Relaxed structures: P42/mnm RuO2(110) on I4/mmm SrO2(001)

5 cells of RuO2(110) on 8 of SrO2(001), with [1-11] along [100]; the film is strained by +1.6% and +0.0% in the plane and −0.4% along its normal. The learned potential PET-MAD placed the film on the substrate, for up to three pairs of terminations. DFT then relaxed up to 6 Å on each side of the interface, with the rest of the substrate held and the rest of the film rigid, and the same atoms of each slab alone.

The interface (176 O, 40 Ru and 48 Sr atoms), relaxed in r2SCAN+rVV10:
264
Lattice="7.0633 0 0 0 14.1266 0 0 0 44.8" pbc="T T F"
O 3.528 3.525 6.535
O 7.059 3.525 6.535
O 3.528 7.056 6.535
O 7.059 7.056 6.535
O 3.528 10.588 6.535
O 7.059 10.588 6.535
O 3.528 14.12 6.535
O 7.059 14.12 6.535
Sr 1.762 1.759 7.334
Sr 5.294 1.759 7.334
Sr 1.762 5.291 7.334
Sr 5.294 5.291 7.334
Sr 1.762 8.822 7.334
Sr 5.294 8.822 7.334
Sr 1.762 12.354 7.334
Sr 5.294 12.354 7.334
O 3.528 3.525 8.043
O 7.06 3.525 8.043
O 3.528 7.057 8.043
O 7.06 7.057 8.043
O 3.528 10.588 8.043
O 7.06 10.588 8.043
O 3.528 14.12 8.043
O 7.06 14.12 8.043
O 1.756 1.771 9.887
O 5.288 1.771 9.887
O 1.756 5.303 9.887
O 5.288 5.303 9.887
O 1.756 8.834 9.887
O 5.288 8.834 9.887
O 1.756 12.366 9.887
O 5.288 12.366 9.887
Sr 3.527 0.001 10.638
Sr 7.059 0.001 10.638
Sr 3.527 3.532 10.638
Sr 7.059 3.532 10.638
Sr 3.527 7.064 10.638
Sr 7.059 7.064 10.638
Sr 3.527 10.595 10.638
Sr 7.059 10.595 10.638
O 1.766 1.766 11.379
O 5.298 1.766 11.379
O 1.766 5.298 11.379
O 5.298 5.298 11.379
O 1.766 8.829 11.379
O 5.298 8.829 11.379
O 1.766 12.361 11.379
O 5.298 12.361 11.379
O 0 0 13.201
O 3.532 0 13.201
O 0 3.532 13.201
O 3.532 3.532 13.201
O 0 7.063 13.201
O 3.532 7.063 13.201
O 0 10.595 13.201
O 3.532 10.595 13.201
Sr 1.766 1.766 13.95
Sr 5.298 1.766 13.95
Sr 1.766 5.298 13.95
Sr 5.298 5.298 13.95
Sr 1.766 8.829 13.95
Sr 5.298 8.829 13.95
Sr 1.766 12.361 13.95
Sr 5.298 12.361 13.95
O 0 0 14.699
O 3.532 0 14.699
O 0 3.532 14.699
O 3.532 3.532 14.699
O 0 7.063 14.699
O 3.532 7.063 14.699
O 0 10.595 14.699
O 3.532 10.595 14.699
O 1.766 1.766 16.521
O 5.298 1.766 16.521
O 1.766 5.298 16.521
O 5.298 5.298 16.521
O 1.766 8.829 16.521
O 5.298 8.829 16.521
O 1.766 12.361 16.521
O 5.298 12.361 16.521
Sr 0 0 17.27
Sr 3.532 0 17.27
Sr 0 3.532 17.27
Sr 3.532 3.532 17.27
Sr 0 7.063 17.27
Sr 3.532 7.063 17.27
Sr 0 10.595 17.27
Sr 3.532 10.595 17.27
O 1.766 1.766 18.019
O 5.298 1.766 18.019
O 1.766 5.298 18.019
O 5.298 5.298 18.019
O 1.766 8.829 18.019
O 5.298 8.829 18.019
O 1.766 12.361 18.019
O 5.298 12.361 18.019
O 0 0 19.841
O 3.532 0 19.841
O 0 3.532 19.841
O 3.532 3.532 19.841
O 0 7.063 19.841
O 3.532 7.063 19.841
O 0 10.595 19.841
O 3.532 10.595 19.841
Sr 5.293 1.789 20.449
Sr 5.314 5.308 20.463
Sr 1.82 5.273 20.616
Sr 1.757 8.809 20.584
Sr 5.29 8.833 20.571
Sr 1.737 12.366 20.591
Sr 5.286 12.351 20.571
Sr 1.782 1.808 20.758
O 3.555 0.041 21.32
O 6.98 0.031 21.335
O 7.003 3.514 21.343
O 3.727 3.615 21.322
O 7.032 7.025 21.321
O 3.582 7.056 21.337
O 0.011 10.592 21.331
O 3.456 10.571 21.323
O 1.671 5.478 23
O 5.311 8.75 22.991
O 2.399 2.305 23.145
O 5.18 12.292 23.062
O 1.74 12.273 23.184
O 1.718 8.891 23.346
O 1.357 1.351 23.501
Sr 3.369 0.009 23.734
Sr 0.02 7.071 23.817
Sr 3.511 10.564 23.861
Sr 0.311 3.496 23.97
Sr 7.002 10.602 23.956
Sr 6.9 13.885 23.993
O 5.392 5.216 24.129
Sr 3.488 7.135 24.076
O 5.4 1.823 24.416
O 1.834 5.38 24.454
O 5.37 8.837 24.454
O 5.002 12.416 24.527
O 1.756 12.276 24.684
Sr 3.657 3.634 24.768
O 1.69 8.809 24.853
O 6.174 5.14 25.414
O 4.492 1.355 25.475
O 1.717 3.053 26.25
O 0.324 0.197 26.344
O 6.199 11.367 26.346
O 3.305 5.853 26.352
O 4.436 8.729 26.471
Ru 1.028 1.636 27.442
Ru 4.597 1.61 27.449
O 6.372 2.536 27.366
O 4.187 3.573 27.393
Ru 5.982 4.505 27.436
O 3.536 10.98 27.423
O 2.776 0.743 27.454
Ru 2.433 4.464 27.501
O 0.726 5.346 27.492
Ru 3.848 7.275 27.533
O 2.104 8.114 27.512
O 7.035 9.212 27.505
Ru 1.751 10.085 27.536
Ru 5.292 10.108 27.465
O 1.397 12.057 27.506
Ru 6.721 12.9 27.484
O 4.963 13.745 27.49
O 5.612 6.468 27.591
Ru 0.333 7.282 27.646
Ru 3.165 12.922 27.595
O 0.34 0.229 28.695
O 1.741 3.029 28.699
O 3.161 5.856 28.744
O 5.982 11.497 28.733
O 4.576 8.716 28.753
O 4.585 1.625 29.381
O 6.004 4.425 29.378
O 1.771 10.097 29.428
O 0.357 7.258 29.492
O 3.183 12.929 29.453
Ru 0.353 0.205 30.622
Ru 3.892 0.222 30.632
O 2.147 1.067 30.626
O 7.029 2.172 30.63
Ru 1.763 3.026 30.626
Ru 5.296 3.027 30.607
O 3.56 3.881 30.634
O 1.379 4.986 30.646
Ru 3.174 5.848 30.648
Ru 6.702 5.833 30.641
O 4.972 6.709 30.642
O 2.801 7.819 30.65
Ru 4.601 8.678 30.649
O 6.39 9.542 30.649
Ru 2.467 11.509 30.643
Ru 5.997 11.509 30.64
O 0.733 12.368 30.627
O 5.621 13.478 30.64
Ru 1.069 8.682 30.655
O 4.205 10.648 30.655
O 4.591 1.617 31.854
O 6.003 4.442 31.854
O 0.353 7.267 31.854
O 1.765 10.093 31.854
O 3.178 12.918 31.854
O 0.349 0.208 32.569
O 1.762 3.033 32.569
O 3.175 5.858 32.569
O 4.587 8.684 32.569
O 6 11.509 32.569
O 2.794 0.75 33.785
Ru 1.054 1.62 33.774
Ru 4.586 1.62 33.8
O 6.378 2.491 33.788
O 4.207 3.575 33.785
Ru 2.467 4.445 33.774
Ru 5.999 4.446 33.8
O 0.728 5.316 33.788
O 5.62 6.401 33.785
Ru 0.348 7.271 33.8
Ru 3.879 7.27 33.774
O 2.14 8.142 33.788
O 7.032 9.226 33.785
Ru 1.761 10.096 33.8
Ru 5.292 10.096 33.774
O 3.553 10.967 33.788
O 1.382 12.051 33.785
Ru 3.174 12.921 33.8
Ru 6.705 12.921 33.774
O 4.965 13.793 33.788
O 0.348 0.206 34.973
O 1.761 3.031 34.973
O 3.173 5.856 34.973
O 4.586 8.681 34.973
O 5.999 11.507 34.973
O 4.586 1.619 35.735
O 5.999 4.444 35.735
O 0.348 7.269 35.735
O 1.761 10.095 35.735
O 3.173 12.92 35.735
Ru 0.345 0.206 36.842
Ru 1.758 3.031 36.842
Ru 3.17 5.857 36.842
Ru 4.583 8.682 36.842
Ru 5.996 11.507 36.842
Ru 3.876 0.207 37.013
O 2.119 1.087 36.979
O 7.047 2.151 36.981
Ru 5.289 3.032 37.013
O 3.532 3.912 36.979
O 1.397 4.977 36.981
Ru 6.702 5.857 37.013
O 4.944 6.738 36.979
O 2.809 7.802 36.981
Ru 1.051 8.682 37.013
O 6.357 9.563 36.979
O 4.222 10.627 36.981
Ru 2.464 11.508 37.013
O 0.706 12.388 36.979
O 5.635 13.453 36.981
O 4.578 1.62 38.087
O 5.991 4.445 38.087
O 0.34 7.271 38.087
O 1.753 10.096 38.087
O 3.166 12.921 38.087

The strained slab of P42/mnm RuO2(110) alone (80 O and 40 Ru atoms), relaxed in r2SCAN+rVV10:
120
Lattice="7.0633 0 0 0 14.1266 0 0 0 25.6" pbc="T T F"
O 1.742 2.739 6.934
O 3.155 5.564 6.934
O 4.567 8.389 6.934
O 5.98 11.214 6.934
O 0.33 14.04 6.934
Ru 1.037 1.325 7.995
Ru 2.45 4.151 7.995
Ru 3.863 6.976 7.995
Ru 5.275 9.801 7.995
Ru 6.688 12.626 7.995
O 2.794 0.454 8.057
O 6.344 2.196 8.059
O 4.206 3.28 8.057
O 0.694 5.021 8.059
O 5.619 6.105 8.057
O 2.106 7.847 8.059
O 7.032 8.931 8.057
O 3.519 10.672 8.059
O 1.381 11.756 8.057
O 4.932 13.497 8.059
Ru 4.569 1.325 8.191
Ru 5.982 4.151 8.191
Ru 0.331 6.976 8.191
Ru 1.744 9.801 8.191
Ru 3.156 12.627 8.191
O 1.743 2.738 9.291
O 3.156 5.564 9.291
O 4.568 8.389 9.291
O 5.981 11.214 9.291
O 0.33 14.04 9.291
O 4.569 1.326 10.049
O 5.981 4.151 10.049
O 0.331 6.976 10.049
O 1.743 9.802 10.049
O 3.156 12.627 10.049
O 2.124 0.776 11.22
O 7.014 1.876 11.217
Ru 1.744 2.739 11.208
Ru 5.276 2.738 11.245
O 3.537 3.601 11.219
O 1.363 4.701 11.217
Ru 3.157 5.564 11.208
Ru 6.688 5.564 11.245
O 4.95 6.427 11.22
O 2.776 7.526 11.217
Ru 1.038 8.389 11.245
Ru 4.569 8.389 11.208
O 6.362 9.252 11.22
O 4.189 10.352 11.217
Ru 2.45 11.214 11.245
Ru 5.982 11.215 11.208
O 0.712 12.077 11.22
O 5.601 13.177 11.217
Ru 0.331 14.04 11.208
Ru 3.863 14.04 11.245
O 4.57 1.325 12.444
O 5.982 4.151 12.444
O 0.332 6.976 12.444
O 1.744 9.801 12.444
O 3.157 12.627 12.444
O 1.741 2.741 13.159
O 3.154 5.567 13.159
O 4.566 8.392 13.159
O 5.979 11.217 13.159
O 0.328 14.043 13.159
O 2.773 0.459 14.376
Ru 1.033 1.328 14.364
Ru 4.566 1.329 14.39
O 6.357 2.2 14.379
O 4.186 3.284 14.376
Ru 2.446 4.154 14.364
Ru 5.978 4.154 14.39
O 0.707 5.025 14.379
O 5.599 6.109 14.376
Ru 0.328 6.979 14.39
Ru 3.858 6.979 14.364
O 2.119 7.851 14.379
O 7.011 8.934 14.376
Ru 1.74 9.805 14.39
Ru 5.271 9.804 14.364
O 3.532 10.676 14.379
O 1.361 11.76 14.376
Ru 3.153 12.63 14.39
Ru 6.684 12.63 14.364
O 4.945 13.501 14.379
O 1.74 2.739 15.563
O 3.153 5.565 15.563
O 4.565 8.39 15.563
O 5.978 11.215 15.563
O 0.327 14.041 15.563
O 4.565 1.327 16.325
O 5.978 4.153 16.325
O 0.327 6.978 16.325
O 1.74 9.803 16.325
O 3.152 12.629 16.325
Ru 1.737 2.74 17.433
Ru 3.15 5.565 17.433
Ru 4.562 8.391 17.433
Ru 5.975 11.216 17.433
Ru 0.324 14.041 17.433
O 2.098 0.796 17.569
O 7.027 1.86 17.572
Ru 5.268 2.74 17.603
O 3.511 3.621 17.569
O 1.376 4.685 17.572
Ru 6.681 5.566 17.603
O 4.923 6.446 17.569
O 2.789 7.511 17.572
Ru 1.03 8.391 17.603
O 6.336 9.271 17.569
O 4.201 10.336 17.572
Ru 2.443 11.216 17.603
O 0.685 12.097 17.569
O 5.614 13.161 17.572
Ru 3.855 14.042 17.603
O 4.557 1.329 18.678
O 5.97 4.154 18.678
O 0.319 6.979 18.678
O 1.732 9.805 18.678
O 3.145 12.63 18.678
